Relaxed structures from a DFT study of a free-standing (101) film of 8 cation layers cut from polar orthorhombic (Pca21) ZrO2; polar axis c, with 3 H2O taken up on each face per 37 Å² cell

They can include metastable forms, forms that only their symmetry keeps from distorting, and reference structures, such as a clean host or a free molecule. Many lattices were held, and may come from another functional. Learned potentials proposed many of the starting structures, and made any amorphous part.

A film (12 H, 38 O and 16 Zr atoms), relaxed in r2SCAN+rVV10:
66
Lattice="5.0622 0 0 0 7.3253 0 0 0 31.9" pbc="T T F"
H 1.181 4.288 7.009
H 2.197 7.187 7.205
H 0.244 6.223 7.649
O 0.049 7.209 7.727
O 0.731 4.655 7.773
H 4.086 7.293 7.814
O 2.639 7.303 8.052
H 4.208 2.415 8.474
H 3.035 5.714 8.689
O 4.85 2.3 9.184
O 3.043 5.036 9.392
Zr 1.151 0.537 9.536
O 2.286 2.285 9.592
Zr 1.146 4.075 9.731
O 0.442 6.002 10.216
O 2.703 0.134 11.078
Zr 3.617 2.175 11.168
O 0.321 1.13 11.33
Zr 3.725 5.645 11.415
O 4.952 3.825 11.54
O 2.424 3.976 11.453
Zr 1.349 0.28 13.021
O 2.735 2.001 13.011
O 4.757 6.432 13.009
O 2.373 5.682 13.182
Zr 1.352 3.702 13.306
O 0.297 1.997 13.831
O 0.257 4.561 14.815
O 2.315 0.242 14.877
Zr 3.687 5.768 14.902
O 2.651 3.699 14.978
Zr 3.71 1.838 15.12
O 4.742 0.07 15.652
O 4.741 2.672 16.696
O 2.649 5.644 16.664
Zr 1.326 3.856 16.754
O 2.36 1.827 16.871
Zr 1.323 7.285 16.961
O 0.245 5.49 17.477
O 2.357 3.775 18.535
O 0.263 0.752 18.55
Zr 3.692 1.961 18.578
O 2.651 7.228 18.688
Zr 3.723 5.396 18.847
O 4.774 3.582 19.353
O 2.631 1.851 20.325
Zr 1.309 0.045 20.419
O 4.709 6.18 20.424
O 2.272 5.369 20.528
Zr 1.355 3.477 20.67
O 0.265 1.716 21.258
O 2.435 0.002 22.128
O 2.843 3.468 22.253
O 0.335 4.443 22.308
Zr 3.511 5.487 22.351
Zr 3.654 1.601 22.496
H 0.422 3.882 23.105
O 4.715 7.106 23.123
H 0.575 7.024 23.393
O 0.172 2.405 24.041
H 1.161 2.048 24.193
O 2.873 5.377 24.242
O 2.564 1.655 24.347
H 2.428 4.571 24.52
H 2.587 0.788 24.772
H 4.778 2.442 24.891

A film (12 H, 38 O and 16 Zr atoms), relaxed in r2SCAN+rVV10:
66
Lattice="5.0622 0 0 0 7.3253 0 0 0 32.2" pbc="T T F"
H 1.321 0.316 7.003
H 0.315 4.355 7.284
H 1.35 5.563 7.566
O 1.146 4.568 7.719
O 1.755 7.084 7.655
H 3.878 0.401 8.171
O 4.472 0.847 8.787
H 4.323 2.432 8.843
H 3.259 5.599 8.908
O 4.352 3.261 9.401
O 2.607 5.689 9.609
Zr 1.234 0.232 9.686
O 1.989 2.161 9.733
Zr 1.118 4.049 9.973
O 0.164 5.881 10.255
Zr 3.588 2.142 11.228
O 2.585 0.149 11.431
O 0.188 1.05 11.4
O 2.443 4.018 11.532
Zr 3.712 5.679 11.659
O 4.969 3.826 11.844
O 2.733 2.094 13.133
Zr 1.33 0.348 13.215
O 4.78 6.419 13.2
O 2.372 5.651 13.404
Zr 1.352 3.737 13.475
O 0.302 1.994 13.998
O 2.349 0.279 15.026
O 0.239 4.529 15.011
Zr 3.697 5.771 15.109
O 2.643 3.696 15.2
Zr 3.721 1.872 15.29
O 4.763 0.078 15.816
O 2.626 5.672 16.84
O 4.762 2.645 16.884
Zr 1.325 3.861 16.944
O 2.368 1.829 17.061
Zr 1.315 7.312 17.146
O 0.224 5.497 17.644
O 2.38 3.796 18.713
O 0.262 0.738 18.753
Zr 3.694 1.965 18.762
O 2.662 7.231 18.859
Zr 3.725 5.41 19.024
O 4.792 3.586 19.534
O 2.587 1.831 20.468
Zr 1.336 0.056 20.607
O 4.694 6.195 20.632
O 2.252 5.413 20.698
Zr 1.349 3.471 20.876
O 0.263 1.711 21.483
O 2.99 3.504 22.238
O 2.436 0.019 22.371
Zr 3.57 5.477 22.461
O 0.409 4.423 22.557
Zr 3.673 1.609 22.749
H 0.998 4.574 23.326
O 4.695 7.042 23.404
H 0.586 7.04 23.556
O 2.572 5.134 24.234
H 1.058 2.103 24.367
O 0.013 2.265 24.351
O 2.479 2.03 24.452
H 2.621 2.967 24.673
H 2.539 5.838 24.889
H 4.717 1.979 25.197

A film (12 H, 38 O and 16 Zr atoms), relaxed in r2SCAN+rVV10:
66
Lattice="5.0622 0 0 0 7.3253 0 0 0 32" pbc="T T F"
H 0.845 4.349 7.02
H 1.778 0.389 7.056
H 1.804 5.509 7.568
O 1.529 4.54 7.667
O 2.191 7.134 7.703
H 3.884 0.307 8.058
O 4.734 0.764 8.283
H 4.518 1.717 8.493
H 3.825 3.681 8.792
O 4.5 3.137 9.216
Zr 1.386 0.099 9.683
O 2.125 2.132 9.705
O 2.539 5.644 9.733
Zr 1.208 4.091 9.949
O 0.076 5.869 10.064
O 0.199 1.014 11.227
Zr 3.606 2.127 11.255
O 2.625 0.179 11.43
O 2.494 3.941 11.537
Zr 3.702 5.646 11.531
O 5.015 3.847 11.756
O 2.721 2.068 13.139
O 4.75 6.446 13.117
Zr 1.31 0.327 13.17
O 2.343 5.65 13.326
Zr 1.353 3.73 13.434
O 0.259 1.993 13.886
O 0.229 4.539 14.948
O 2.321 0.263 14.98
Zr 3.68 5.772 15.018
O 2.636 3.706 15.147
Zr 3.704 1.861 15.233
O 4.755 0.079 15.74
O 4.765 2.649 16.81
O 2.641 5.676 16.783
Zr 1.319 3.874 16.889
O 2.371 1.83 16.995
Zr 1.316 7.308 17.076
O 0.238 5.512 17.595
O 0.264 0.754 18.678
Zr 3.697 1.971 18.695
O 2.375 3.787 18.651
O 2.657 7.249 18.803
Zr 3.72 5.419 18.969
O 4.788 3.6 19.455
O 2.631 1.854 20.443
Zr 1.319 0.06 20.533
O 2.26 5.395 20.62
O 4.693 6.207 20.567
Zr 1.359 3.489 20.787
O 0.266 1.734 21.386
O 2.424 0.002 22.264
O 2.874 3.499 22.326
O 0.383 4.493 22.417
Zr 3.54 5.499 22.445
Zr 3.642 1.624 22.625
H 0.472 3.95 23.228
O 4.717 7.152 23.286
H 0.613 7.119 23.4
O 0.11 2.481 24.144
H 1.102 2.142 24.313
O 2.486 1.696 24.433
O 3.038 5.289 24.371
H 2.448 0.833 24.859
H 4.732 2.67 24.98
H 3.468 5.899 24.975

A film (12 H, 38 O and 16 Zr atoms), relaxed in r2SCAN+rVV10:
66
Lattice="5.0622 0 0 0 7.3253 0 0 0 32" pbc="T T F"
H 1.314 0.323 6.979
H 0.315 4.361 7.254
H 1.349 5.569 7.536
O 1.749 7.089 7.628
O 1.148 4.573 7.686
H 3.878 0.405 8.149
O 4.468 0.85 8.769
H 4.325 2.436 8.81
H 3.262 5.603 8.875
O 4.353 3.267 9.365
O 2.61 5.692 9.577
Zr 1.236 0.233 9.662
O 1.99 2.163 9.7
Zr 1.122 4.049 9.938
O 0.166 5.88 10.222
Zr 3.593 2.143 11.191
O 2.588 0.149 11.4
O 0.192 1.05 11.371
O 2.448 4.019 11.497
Zr 3.716 5.679 11.624
O 4.974 3.824 11.808
O 2.738 2.096 13.098
Zr 1.334 0.349 13.186
O 4.786 6.416 13.165
Zr 1.359 3.737 13.439
O 2.378 5.65 13.372
O 0.309 1.995 13.966
O 2.358 0.28 14.991
O 0.244 4.527 14.975
Zr 3.703 5.77 15.075
O 2.648 3.695 15.167
Zr 3.728 1.873 15.257
O 4.774 0.077 15.774
O 2.631 5.676 16.805
O 4.767 2.642 16.851
Zr 1.329 3.862 16.903
O 2.375 1.823 17.029
Zr 1.318 7.309 17.109
O 0.225 5.493 17.607
O 0.253 0.728 18.706
Zr 3.695 1.964 18.729
O 2.373 3.795 18.674
O 2.651 7.228 18.842
Zr 3.733 5.41 18.997
O 4.781 3.587 19.491
O 2.601 1.853 20.453
Zr 1.327 0.043 20.568
O 4.7 6.183 20.602
O 2.263 5.377 20.676
Zr 1.349 3.488 20.821
O 0.231 1.703 21.384
O 2.423 0.012 22.307
O 2.816 3.461 22.389
O 0.325 4.424 22.451
Zr 3.521 5.475 22.489
Zr 3.695 1.629 22.648
H 0.345 3.804 23.233
O 4.714 7.105 23.313
H 0.609 7.043 23.421
O 4.986 2.466 24.13
H 1.402 1.971 24.437
O 2.972 5.311 24.412
O 2.338 1.592 24.557
H 2.207 0.68 24.845
H 4.506 2.803 24.895
H 3.464 5.869 25.021

A film (12 H, 38 O and 16 Zr atoms), relaxed in r2SCAN+rVV10:
66
Lattice="5.0622 0 0 0 7.3253 0 0 0 31.8" pbc="T T F"
H 0.971 0.313 7.024
H 2.069 4.589 7.17
H 0.139 5.606 7.703
O 5.014 4.629 7.809
O 0.63 7.21 7.812
H 3.992 4.533 7.867
O 2.517 4.494 8.015
H 4.148 2.223 8.59
H 3.009 6.18 8.699
O 4.825 2.279 9.276
O 3.029 6.86 9.397
Zr 1.156 3.996 9.594
Zr 1.096 0.448 9.745
O 2.225 2.16 9.716
O 0.471 5.825 10.263
O 2.938 4.359 10.688
Zr 3.594 2.338 11.249
Zr 3.67 6.108 11.362
O 4.903 0.682 11.467
O 0.352 3.446 11.543
O 2.381 0.44 11.62
O 2.879 2.885 13.049
O 4.907 5.822 13.031
O 2.375 5.645 13.178
Zr 1.104 0.205 13.276
Zr 1.073 3.982 13.387
O 0.371 2.007 13.903
O 2.92 0.503 14.378
Zr 3.615 5.854 14.895
Zr 3.612 2.308 15.012
O 4.883 4.166 15.12
O 0.392 6.932 15.236
O 2.352 4.019 15.263
O 4.884 1.995 16.677
O 2.913 6.417 16.72
O 2.352 1.852 16.811
Zr 1.085 3.715 16.931
Zr 1.079 0.167 17.064
O 0.387 5.513 17.586
O 2.926 4.013 18.024
Zr 3.61 2.037 18.535
Zr 3.603 5.827 18.677
O 4.876 0.348 18.792
O 2.344 0.232 18.924
O 0.408 3.094 18.883
O 2.93 2.602 20.367
O 2.309 5.39 20.426
O 4.847 5.498 20.369
Zr 1.058 7.24 20.596
Zr 1.116 3.67 20.694
O 0.378 1.71 21.271
O 2.915 0.209 21.696
Zr 3.511 5.579 22.209
Zr 3.572 2.058 22.374
O 2.381 3.776 22.541
O 4.891 3.901 22.479
O 0.396 6.526 22.545
H 0.594 3.888 23.086
H 0.358 7.221 23.232
O 4.932 1.519 23.93
O 2.375 1.394 24.124
H 1.358 1.507 24.073
O 3.116 6.146 24.146
H 2.556 0.414 24.226
H 2.584 5.546 24.675
H 4.492 1.391 24.776
